Relaxed surfaces of HfZr4O (C2/c)

Miller indices refer to the conventional cell with roughly a = 14.3 Å, b = 5.7 Å, c = 6.1 Å, beta = 104.9°. A slab's termination, or an adsorbate's site, needn't be the most stable one. Unless it was free, the lattice is the bulk crystal's, which may come from another functional.

A (40-1) slab (16 Hf, 16 O and 64 Zr atoms), relaxed in r2SCAN:
96
Lattice="11.3085 0 0 2.8271 12.4445 0 0 0 28.459" pbc="T T F"
O 4.087 11.049 7.756
Zr 9.1 2.296 7.892
Zr 3.516 2.375 7.919
Zr 5.187 9.395 8.156
Zr 10.798 9.41 8.29
Hf 6.233 3.677 8.572
Hf 11.876 3.657 8.578
Zr 13.626 10.759 8.744
Zr 7.889 10.802 8.794
Zr 3.437 5.195 8.964
Zr 9.108 5.151 8.964
O 7.037 8.717 9.115
O 12.679 8.749 9.162
Zr 5.104 12.298 9.21
Zr 10.811 12.265 9.41
Zr 6.103 6.768 9.732
Zr 11.756 6.795 9.718
Hf 5.179 1.236 10.103
Hf 10.78 1.255 10.146
Zr 3.251 8.201 10.19
Zr 8.891 8.192 10.172
Zr 2.327 2.72 10.732
Zr 8.001 2.726 10.721
O 4.247 6.256 10.852
O 9.907 6.268 10.851
Zr 6.178 9.734 11.021
Zr 11.864 9.723 11.084
Zr 5.221 4.265 11.368
Zr 10.887 4.285 11.387
Hf 9.023 11.119 11.638
Hf 3.38 11.174 11.645
Zr 2.377 5.697 11.939
Zr 8.032 5.695 11.927
Zr 3.313 0.16 12.37
Zr 8.944 0.159 12.425
O 7.074 3.699 12.546
O 1.417 3.702 12.563
Zr 5.144 7.168 12.708
Zr 10.799 7.162 12.727
Zr 0.434 1.73 13.116
Zr 6.099 1.713 13.079
Hf 2.36 8.624 13.43
Hf 8.002 8.62 13.425
Zr 3.276 3.155 13.713
Zr 8.924 3.153 13.72
Zr 5.141 10.094 14.064
Zr 10.797 10.083 14.097
O 4.241 1.158 14.211
O 9.894 1.158 14.248
Zr 6.166 4.676 14.362
Zr 11.822 4.666 14.395
Zr 8.039 11.607 14.739
Zr 13.687 11.605 14.746
Hf 3.294 6.135 15.029
Hf 8.96 6.14 15.034
Zr 2.394 0.586 15.343
Zr 8.036 0.602 15.38
Zr 6.163 7.597 15.732
Zr 11.819 7.591 15.752
O 4.237 11.058 15.896
O 9.889 11.061 15.913
Zr 5.192 2.156 16.035
Zr 10.822 2.155 16.089
Zr 3.277 9.063 16.52
Zr 8.93 9.065 16.532
Hf 2.274 3.586 16.814
Hf 7.94 3.641 16.821
Zr 6.076 10.475 17.072
Zr 11.741 10.495 17.091
Zr 5.099 5.037 17.375
Zr 10.785 5.025 17.438
O 7.056 8.492 17.608
O 12.716 8.504 17.607
Zr 3.327 12.039 17.727
Zr 8.962 12.034 17.738
Hf 3.356 1.06 18.313
Zr 2.403 6.558 18.269
Zr 8.072 6.568 18.287
Hf 8.957 1.08 18.356
Zr 5.207 7.964 18.741
Zr 10.86 7.991 18.727
Zr 6.152 2.495 19.049
Zr 11.859 2.462 19.249
O 4.284 6.01 19.297
O 9.926 6.043 19.344
Zr 2.217 9.565 19.495
Zr 7.855 9.608 19.495
Zr 3.336 4.001 19.715
Zr 9.074 3.958 19.666
Hf 5.087 11.103 19.882
Hf 10.729 11.083 19.887
Zr 6.165 5.349 20.169
Zr 11.776 5.364 20.303
Zr 13.446 12.385 20.54
Zr 5.035 0.02 20.567
O 1.567 3.711 20.703

A (31-1) slab (8 Hf, 8 O and 32 Zr atoms), relaxed in r2SCAN with the first 18 atoms held:
48
Lattice="8.3031 0 0 1.2127 8.5033 0 0 0 27.9684" pbc="T T F"
Hf 8.122 4.043 11.511
Zr 3.92 5.916 11.76
Zr 6.831 1.116 12.216
Zr 2.677 3.018 12.433
Zr 6.83 6.698 12.841
Zr 1.464 0.097 13.057
Zr 5.588 3.8 13.513
Hf 1.386 5.673 13.762
Zr 4.296 0.93 14.207
O 2.222 1.821 14.313
O 6.374 1.821 14.313
Zr 8.452 2.712 14.42
Hf 4.271 6.472 14.865
Zr 8.372 8.345 15.113
Zr 2.981 3.545 15.569
Zr 7.13 5.447 15.786
Zr 1.767 0.624 16.194
Zr 5.917 2.526 16.411
Zr 4.885 4.675 7.587
O 7.092 5.2 7.6
O 2.978 5.663 7.636
Zr 9.024 6.178 7.758
Hf 3.691 1.704 8.382
Zr 7.793 3.465 8.557
Zr 3.581 7.193 8.957
Zr 6.562 0.522 9.063
Zr 2.355 4.287 9.402
Zr 6.471 6.216 9.599
Zr 1.121 1.33 10.125
Hf 5.259 3.31 10.377
Zr 1.012 6.992 10.796
O 7.26 7.916 10.94
O 3.094 7.864 11.007
Zr 3.966 0.288 11.052
Zr 1.758 6.197 16.925
Hf 5.829 8.079 17.163
Zr 8.776 3.336 17.551
O 2.565 4.217 17.623
O 6.692 4.24 17.707
Zr 4.622 5.137 17.816
Hf 7.424 0.439 18.256
Zr 3.361 2.207 18.527
Zr 7.571 5.996 18.814
Zr 3.252 7.914 18.985
Zr 6.258 2.98 19.48
Zr 2.107 4.779 19.694
Zr 4.973 0.125 20.115
Hf 0.828 1.964 20.222
